Relaxed structures from a DFT study of Si2H6 adsorbed on Si-terminated tetragonal MoSi2(112) precovered with 19.4 Mo per nm²

They can include metastable forms and reference structures, such as a clean host or a free molecule. Learned potentials proposed many of the starting structures, and made any amorphous part.

A slab (H6Mo48Si62), relaxed in rev-vdW-DF2 with the first 48 atoms held:
116
Lattice="12.8556 0 0 -3.222 9.6417 0 0 0 30" pbc="T T F"
Si 3.178 3.18 6
Si 9.606 3.18 6
Si -0.039 6.394 6
Si 6.389 6.394 6
Si 3.172 9.608 6
Si 9.6 9.608 6
Si 5.609 2.397 6.673
Si 12.036 2.397 6.673
Si 2.392 5.611 6.673
Si 8.82 5.611 6.673
Si -0.825 8.825 6.673
Si 5.603 8.825 6.673
Mo 1.581 1.583 7.321
Mo 8.009 1.583 7.321
Mo 4.793 4.797 7.321
Mo 11.22 4.797 7.321
Mo 1.576 8.011 7.321
Mo 8.004 8.011 7.321
Si 3.982 0.769 7.968
Si 10.41 0.769 7.968
Si 0.765 3.983 7.968
Si 7.193 3.983 7.968
Si 3.977 7.197 7.968
Si 10.404 7.197 7.968
Si 3.196 3.199 8.641
Si 9.624 3.199 8.641
Si -0.02 6.413 8.641
Si 6.407 6.413 8.641
Si 3.191 9.627 8.641
Si 9.619 9.627 8.641
Mo 5.597 2.385 9.289
Mo 12.024 2.385 9.289
Mo 2.38 5.599 9.289
Mo 8.808 5.599 9.289
Mo -0.836 8.813 9.289
Mo 5.591 8.813 9.289
Si 1.57 1.571 9.937
Si 7.997 1.571 9.937
Si 4.781 4.785 9.937
Si 11.209 4.785 9.937
Si 1.564 7.999 9.937
Si 7.992 7.999 9.937
Si 4 0.787 10.609
Si 10.428 0.787 10.609
Si 0.784 4.001 10.609
Si 7.212 4.001 10.609
Si 3.995 7.215 10.609
Si 10.423 7.215 10.609
Mo 3.194 3.19 11.266
Mo 9.606 3.183 11.262
Mo -0.027 6.412 11.284
Mo 6.4 6.405 11.267
Mo 3.181 9.611 11.269
Mo 9.608 9.617 11.274
Si 5.594 2.367 11.935
Si 12.012 2.377 11.912
Si 2.382 5.601 11.924
Si 8.793 5.589 11.936
Si -0.85 8.815 11.947
Si 5.601 8.807 11.914
Si 4.817 4.795 12.544
Si 1.573 1.604 12.564
Si 8.022 1.582 12.556
Si 11.204 4.815 12.55
Si 1.585 8.031 12.572
Si 8.021 8.014 12.591
Mo 0.755 4.018 13.144
Mo 10.445 0.778 13.233
Mo 7.215 3.984 13.216
Mo 4.015 7.209 13.237
Mo 10.427 7.217 13.23
Mo 3.985 0.796 13.263
Si 3.24 3.204 13.906
Si 9.576 3.2 13.938
Si -0.021 6.446 13.944
Si 6.429 6.414 13.918
Si 3.223 9.592 13.896
Si 9.618 9.624 14.008
Si -0.828 2.488 14.558
Si 2.533 5.681 14.646
Si 5.613 8.778 14.609
Si 5.621 2.307 14.72
Si 8.742 5.603 14.672
Si -0.767 8.89 14.704
Mo 8.088 1.527 15.133
Mo 1.578 1.779 15.137
Mo 4.938 4.772 15.104
Mo 11.143 4.844 15.122
Mo 8.028 8.003 15.245
Mo 1.688 8.074 15.19
Mo 0.685 4.391 15.835
Mo 10.616 0.771 15.998
Mo -2.318 7.289 16.01
Mo 7.261 3.894 16.123
Mo 3.85 0.915 16.192
Mo 4.106 7.124 16.212
Mo 3.035 3.844 16.539
Mo 0.498 0.123 16.615
Mo 6.324 0.334 16.556
Mo 9.836 3.165 16.714
Mo 6.69 6.356 16.674
Mo 5.5 8.978 17.087
Mo 1.759 6.371 17.222
Mo -0.198 8.274 17.179
Mo -0.592 2.623 17.265
Mo 5.202 2.901 17.252
Mo 9.181 5.553 17.354
Mo -0.716 5.758 17.642
Si 10.738 4.016 18.998
H -0.703 2.816 19.066
H 9.496 5.392 19.126
H -1 5.237 19.392
H 9.949 1.846 21.123
Si 10.199 3.318 21.175
H 8.968 4.01 21.659
H 11.324 3.586 22.12

A slab (H6Mo48Si62), relaxed in rev-vdW-DF2 with the first 48 atoms held:
116
Lattice="12.8556 0 0 -3.222 9.6417 0 0 0 30" pbc="T T F"
Si 3.178 3.18 6
Si 9.606 3.18 6
Si -0.039 6.394 6
Si 6.389 6.394 6
Si 3.172 9.608 6
Si 9.6 9.608 6
Si 5.609 2.397 6.673
Si 12.036 2.397 6.673
Si 2.392 5.611 6.673
Si 8.82 5.611 6.673
Si -0.825 8.825 6.673
Si 5.603 8.825 6.673
Mo 1.581 1.583 7.321
Mo 8.009 1.583 7.321
Mo 4.793 4.797 7.321
Mo 11.22 4.797 7.321
Mo 1.576 8.011 7.321
Mo 8.004 8.011 7.321
Si 3.982 0.769 7.968
Si 10.41 0.769 7.968
Si 0.765 3.983 7.968
Si 7.193 3.983 7.968
Si 3.977 7.197 7.968
Si 10.404 7.197 7.968
Si 3.196 3.199 8.641
Si 9.624 3.199 8.641
Si -0.02 6.413 8.641
Si 6.407 6.413 8.641
Si 3.191 9.627 8.641
Si 9.619 9.627 8.641
Mo 5.597 2.385 9.289
Mo 12.024 2.385 9.289
Mo 2.38 5.599 9.289
Mo 8.808 5.599 9.289
Mo -0.836 8.813 9.289
Mo 5.591 8.813 9.289
Si 1.57 1.571 9.937
Si 7.997 1.571 9.937
Si 4.781 4.785 9.937
Si 11.209 4.785 9.937
Si 1.564 7.999 9.937
Si 7.992 7.999 9.937
Si 4 0.787 10.609
Si 10.428 0.787 10.609
Si 0.784 4.001 10.609
Si 7.212 4.001 10.609
Si 3.995 7.215 10.609
Si 10.423 7.215 10.609
Mo 3.194 3.193 11.267
Mo 9.605 3.179 11.265
Mo -0.029 6.412 11.289
Mo 6.397 6.406 11.269
Mo 3.182 9.61 11.276
Mo 9.608 9.621 11.267
Si 5.596 2.379 11.916
Si 12.009 2.374 11.915
Si 2.385 5.601 11.934
Si 8.804 5.59 11.91
Si -0.846 8.817 11.932
Si 5.589 8.807 11.937
Si 1.577 1.608 12.56
Si 8.03 1.573 12.579
Si 4.809 4.797 12.563
Si 11.211 4.796 12.557
Si 1.589 8.03 12.556
Si 8.02 8.021 12.571
Mo 3.983 0.803 13.246
Mo 10.436 0.772 13.238
Mo 0.765 4.022 13.159
Mo 7.221 3.993 13.2
Mo 10.423 7.211 13.196
Mo 4.018 7.207 13.259
Si 6.448 6.418 13.918
Si 3.196 9.618 13.926
Si 12.842 0.003 13.979
Si 9.572 3.138 13.98
Si 3.218 3.219 13.956
Si -0.034 6.413 13.985
Si -0.823 2.466 14.538
Si 5.633 2.333 14.584
Si 8.841 5.631 14.559
Si 2.489 5.701 14.673
Si 5.627 8.752 14.731
Si -0.792 8.959 14.676
Mo 1.545 1.77 15.133
Mo 4.96 4.802 15.141
Mo 11.161 4.779 15.124
Mo 1.613 8.104 15.142
Mo 7.99 1.513 15.192
Mo 8.108 7.997 15.193
Mo 0.747 4.291 15.893
Mo -2.222 7.242 15.937
Mo 10.686 0.758 16.033
Mo 7.347 3.979 15.97
Mo 3.837 0.998 16.195
Mo 4.094 7.088 16.261
Mo 3.113 3.95 16.591
Mo 6.549 6.682 16.627
Mo -2.575 9.639 16.628
Mo 9.748 3.144 16.747
Mo 3.108 9.526 16.75
Mo 5.613 2.448 17.082
Mo -0.676 2.627 17.247
Mo 9.052 5.646 17.236
Mo 1.75 6.385 17.216
Mo -0.132 8.314 17.183
Mo 5.471 9.408 17.229
Mo -0.726 5.732 17.618
H -0.806 2.849 19.041
Si 10.583 4.092 18.957
H 9.342 5.448 19.033
H -1.129 5.288 19.358
Si 10.044 3.422 21.141
H 10.135 1.932 21.198
H 8.648 3.84 21.464
H 10.98 4.007 22.148

A slab (H6Mo48Si62), relaxed in rev-vdW-DF2 with the first 48 atoms held:
116
Lattice="12.8556 0 0 -3.222 9.6417 0 0 0 30" pbc="T T F"
Si 3.178 3.18 6
Si 9.606 3.18 6
Si -0.039 6.394 6
Si 6.389 6.394 6
Si 3.172 9.608 6
Si 9.6 9.608 6
Si 5.609 2.397 6.673
Si 12.036 2.397 6.673
Si 2.392 5.611 6.673
Si 8.82 5.611 6.673
Si -0.825 8.825 6.673
Si 5.603 8.825 6.673
Mo 1.581 1.583 7.321
Mo 8.009 1.583 7.321
Mo 4.793 4.797 7.321
Mo 11.22 4.797 7.321
Mo 1.576 8.011 7.321
Mo 8.004 8.011 7.321
Si 3.982 0.769 7.968
Si 10.41 0.769 7.968
Si 0.765 3.983 7.968
Si 7.193 3.983 7.968
Si 3.977 7.197 7.968
Si 10.404 7.197 7.968
Si 3.196 3.199 8.641
Si 9.624 3.199 8.641
Si -0.02 6.413 8.641
Si 6.407 6.413 8.641
Si 3.191 9.627 8.641
Si 9.619 9.627 8.641
Mo 5.597 2.385 9.289
Mo 12.024 2.385 9.289
Mo 2.38 5.599 9.289
Mo 8.808 5.599 9.289
Mo -0.836 8.813 9.289
Mo 5.591 8.813 9.289
Si 1.57 1.571 9.937
Si 7.997 1.571 9.937
Si 4.781 4.785 9.937
Si 11.209 4.785 9.937
Si 1.564 7.999 9.937
Si 7.992 7.999 9.937
Si 4 0.787 10.609
Si 10.428 0.787 10.609
Si 0.784 4.001 10.609
Si 7.212 4.001 10.609
Si 3.995 7.215 10.609
Si 10.423 7.215 10.609
Mo 3.188 3.184 11.284
Mo 9.614 3.188 11.267
Mo -0.028 6.407 11.293
Mo 6.388 6.403 11.259
Mo 3.183 9.601 11.272
Mo 9.609 9.625 11.27
Si 5.601 2.372 11.895
Si 12.019 2.392 11.933
Si 8.803 5.606 11.899
Si -0.836 8.812 11.932
Si 5.578 8.798 11.912
Si 2.366 5.582 11.953
Si 8.009 8.03 12.515
Si 1.583 1.607 12.598
Si 8.02 1.569 12.567
Si 4.808 4.778 12.574
Si 11.225 4.811 12.562
Si 1.592 8.026 12.584
Mo 4.01 0.789 13.217
Mo 10.426 0.803 13.22
Mo 0.778 4.014 13.247
Mo 7.226 3.997 13.15
Mo 3.993 7.183 13.244
Mo 10.407 7.243 13.228
Si -0.006 0.013 13.919
Si 9.568 3.172 13.942
Si 6.38 6.399 13.934
Si 3.211 3.191 13.961
Si -0.019 6.415 14.024
Si 3.204 9.575 13.95
Si 5.799 2.384 14.497
Si 8.778 5.739 14.519
Si 5.586 8.777 14.556
Si -0.802 8.864 14.627
Si 11.967 2.497 14.682
Si 2.447 5.617 14.721
Mo 11.108 4.9 15.12
Mo 8.001 8.127 15.069
Mo 8.066 1.448 15.209
Mo 1.494 1.655 15.202
Mo 5.015 4.685 15.181
Mo 1.601 8.074 15.21
Mo 7.643 3.983 15.943
Mo 3.962 1.309 16.004
Mo 10.474 0.769 16.055
Mo 0.756 4.168 16.119
Mo 4.247 6.982 16.106
Mo 10.289 7.286 16.157
Mo 7.22 6.311 16.612
Mo 0.116 0.02 16.728
Mo 10.116 3.151 16.681
Mo 3.15 3.968 16.83
Mo -0.162 6.469 16.819
Mo 3.073 9.515 16.762
H 2.451 2.083 16.935
Mo 6.088 2.382 17.098
Mo 5.483 8.837 17.087
Mo -0.374 8.938 17.09
Mo -0.367 2.267 17.335
Mo 9.516 5.459 17.513
Mo 2.169 6.382 17.465
Si 3.958 2.11 18.431
H 5.517 2.261 18.949
Si 2.979 4.653 19.27
H 2.42 6.252 19.314
H 3.355 1.493 19.658
H 4.222 4.877 20.079
H 1.965 4.093 20.222

A slab (H6Mo48Si62), relaxed in rev-vdW-DF2 with the first 48 atoms held:
116
Lattice="12.8556 0 0 -3.222 9.6417 0 0 0 30" pbc="T T F"
Si 3.178 3.18 6
Si 9.606 3.18 6
Si -0.039 6.394 6
Si 6.389 6.394 6
Si 3.172 9.608 6
Si 9.6 9.608 6
Si 5.609 2.397 6.673
Si 12.036 2.397 6.673
Si 2.392 5.611 6.673
Si 8.82 5.611 6.673
Si -0.825 8.825 6.673
Si 5.603 8.825 6.673
Mo 1.581 1.583 7.321
Mo 8.009 1.583 7.321
Mo 4.793 4.797 7.321
Mo 11.22 4.797 7.321
Mo 1.576 8.011 7.321
Mo 8.004 8.011 7.321
Si 3.982 0.769 7.968
Si 10.41 0.769 7.968
Si 0.765 3.983 7.968
Si 7.193 3.983 7.968
Si 3.977 7.197 7.968
Si 10.404 7.197 7.968
Si 3.196 3.199 8.641
Si 9.624 3.199 8.641
Si -0.02 6.413 8.641
Si 6.407 6.413 8.641
Si 3.191 9.627 8.641
Si 9.619 9.627 8.641
Mo 5.597 2.385 9.289
Mo 12.024 2.385 9.289
Mo 2.38 5.599 9.289
Mo 8.808 5.599 9.289
Mo -0.836 8.813 9.289
Mo 5.591 8.813 9.289
Si 1.57 1.571 9.937
Si 7.997 1.571 9.937
Si 4.781 4.785 9.937
Si 11.209 4.785 9.937
Si 1.564 7.999 9.937
Si 7.992 7.999 9.937
Si 4 0.787 10.609
Si 10.428 0.787 10.609
Si 0.784 4.001 10.609
Si 7.212 4.001 10.609
Si 3.995 7.215 10.609
Si 10.423 7.215 10.609
Mo 3.19 3.189 11.27
Mo 9.611 3.19 11.268
Mo -0.028 6.4 11.276
Mo 6.397 6.4 11.265
Mo 3.177 9.607 11.284
Mo 9.609 9.628 11.271
Si 5.602 2.38 11.903
Si 12.017 2.392 11.927
Si 2.379 5.587 11.94
Si 8.807 5.597 11.918
Si -0.844 8.81 11.924
Si 5.574 8.803 11.932
Si 8.004 8.028 12.522
Si 1.585 1.608 12.581
Si 8.022 1.57 12.586
Si 4.811 4.79 12.563
Si 11.221 4.812 12.568
Si 1.579 8.011 12.578
Mo 3.988 0.8 13.202
Mo 10.42 0.793 13.197
Mo 0.79 4.014 13.23
Mo 7.237 3.99 13.199
Mo 3.996 7.184 13.249
Mo 10.412 7.227 13.218
Si -0.002 0.035 13.905
Si -0.031 6.419 13.946
Si 6.396 6.433 13.907
Si 3.151 9.598 13.923
Si 3.224 3.206 13.962
Si 9.602 3.174 13.961
Si 5.735 2.43 14.527
Si -0.813 2.524 14.644
Si 8.822 5.665 14.624
Si -0.848 8.877 14.643
Si 2.446 5.637 14.705
Si 5.557 8.794 14.683
Mo 4.991 4.772 15.148
Mo 11.19 4.878 15.141
Mo 8.037 8.113 15.057
Mo 8.018 1.524 15.19
Mo 1.572 1.693 15.202
Mo 1.516 8.043 15.151
Mo 4.059 1.086 15.92
Mo 10.514 0.812 15.961
Mo 7.446 3.923 16.059
Mo 0.823 4.128 16.091
Mo 4.171 7.051 16.12
Mo 10.348 7.289 16.127
Mo 0.232 0.047 16.588
Mo 7.039 6.444 16.584
Mo 3.257 9.383 16.612
Mo 9.99 3.173 16.727
Mo 3.202 3.872 16.653
Mo -0.073 6.49 16.738
Mo 5.845 2.387 17.165
Mo -0.425 8.951 17.154
Mo 5.887 8.974 17.291
Mo -0.523 2.262 17.381
Mo 9.357 5.498 17.438
Mo 2.235 6.253 17.408
H 8.483 3.629 17.742
H 6.601 7.392 18.14
Si 7.351 0.626 18.727
Si 10.208 1.268 18.656
H 6.999 2.199 18.744
H 11.878 1.545 19.05
H 9.836 1.78 20.024
H 7.139 0.412 20.201

A slab (Mo48Si60), relaxed in rev-vdW-DF2 with the first 48 atoms held:
108
Lattice="12.8556 0 0 -3.222 9.6417 0 0 0 30" pbc="T T F"
Si 3.178 3.18 6
Si 9.606 3.18 6
Si -0.039 6.394 6
Si 6.389 6.394 6
Si 3.172 9.608 6
Si 9.6 9.608 6
Si 5.609 2.397 6.673
Si 12.036 2.397 6.673
Si 2.392 5.611 6.673
Si 8.82 5.611 6.673
Si -0.825 8.825 6.673
Si 5.603 8.825 6.673
Mo 1.581 1.583 7.321
Mo 8.009 1.583 7.321
Mo 4.793 4.797 7.321
Mo 11.22 4.797 7.321
Mo 1.576 8.011 7.321
Mo 8.004 8.011 7.321
Si 3.982 0.769 7.968
Si 10.41 0.769 7.968
Si 0.765 3.983 7.968
Si 7.193 3.983 7.968
Si 3.977 7.197 7.968
Si 10.404 7.197 7.968
Si 3.196 3.199 8.641
Si 9.624 3.199 8.641
Si -0.02 6.413 8.641
Si 6.407 6.413 8.641
Si 3.191 9.627 8.641
Si 9.619 9.627 8.641
Mo 5.597 2.385 9.289
Mo 12.024 2.385 9.289
Mo 2.38 5.599 9.289
Mo 8.808 5.599 9.289
Mo -0.836 8.813 9.289
Mo 5.591 8.813 9.289
Si 1.57 1.571 9.937
Si 7.997 1.571 9.937
Si 4.781 4.785 9.937
Si 11.209 4.785 9.937
Si 1.564 7.999 9.937
Si 7.992 7.999 9.937
Si 4 0.787 10.609
Si 10.428 0.787 10.609
Si 0.784 4.001 10.609
Si 7.212 4.001 10.609
Si 3.995 7.215 10.609
Si 10.423 7.215 10.609
Mo 3.196 3.195 11.27
Mo 9.608 3.18 11.26
Mo -0.026 6.415 11.289
Mo 6.399 6.401 11.264
Mo 3.179 9.612 11.27
Mo 9.61 9.621 11.277
Si 5.595 2.369 11.931
Si 12.009 2.373 11.917
Si 2.384 5.604 11.933
Si 8.795 5.577 11.918
Si -0.848 8.823 11.94
Si 5.597 8.802 11.926
Si 8.027 1.574 12.547
Si 11.211 4.806 12.53
Si 1.572 1.617 12.571
Si 4.824 4.798 12.556
Si 1.58 8.036 12.579
Si 8.026 8.014 12.568
Mo 10.441 0.765 13.244
Mo 0.757 4.021 13.155
Mo 7.219 3.968 13.23
Mo 4.023 7.211 13.247
Mo 10.422 7.204 13.196
Mo 3.971 0.816 13.26
Si 3.236 3.239 13.911
Si -0.046 6.418 13.938
Si 6.449 6.404 13.9
Si 3.22 9.578 13.911
Si 12.835 0.01 14.003
Si 9.594 3.152 13.96
Si 12.031 2.452 14.552
Si 8.789 5.567 14.572
Si 5.619 2.293 14.718
Si 2.57 5.695 14.66
Si 5.633 8.714 14.71
Si -0.76 8.94 14.666
Mo 8.093 1.498 15.107
Mo 4.976 4.804 15.14
Mo 11.128 4.776 15.108
Mo 1.592 1.832 15.155
Mo 8.113 7.958 15.172
Mo 1.652 8.061 15.181
Mo 0.701 4.521 15.884
Mo -2.188 7.247 15.929
Mo 10.598 0.653 16.077
Mo 7.231 3.831 16.135
Mo 3.794 0.964 16.205
Mo 4.062 7.177 16.268
Mo 6.23 0.41 16.596
Mo 2.99 3.888 16.576
Mo 6.493 6.636 16.613
Mo -2.555 9.637 16.588
Mo 9.698 3.064 16.854
Mo -0.781 2.714 17.067
Mo 8.966 5.604 17.074
Mo -0.129 8.299 17.21
Mo 5.3 9.31 17.178
Mo 5.148 2.969 17.28
Mo 1.585 6.467 17.271
Mo -1.208 5.4 17.584
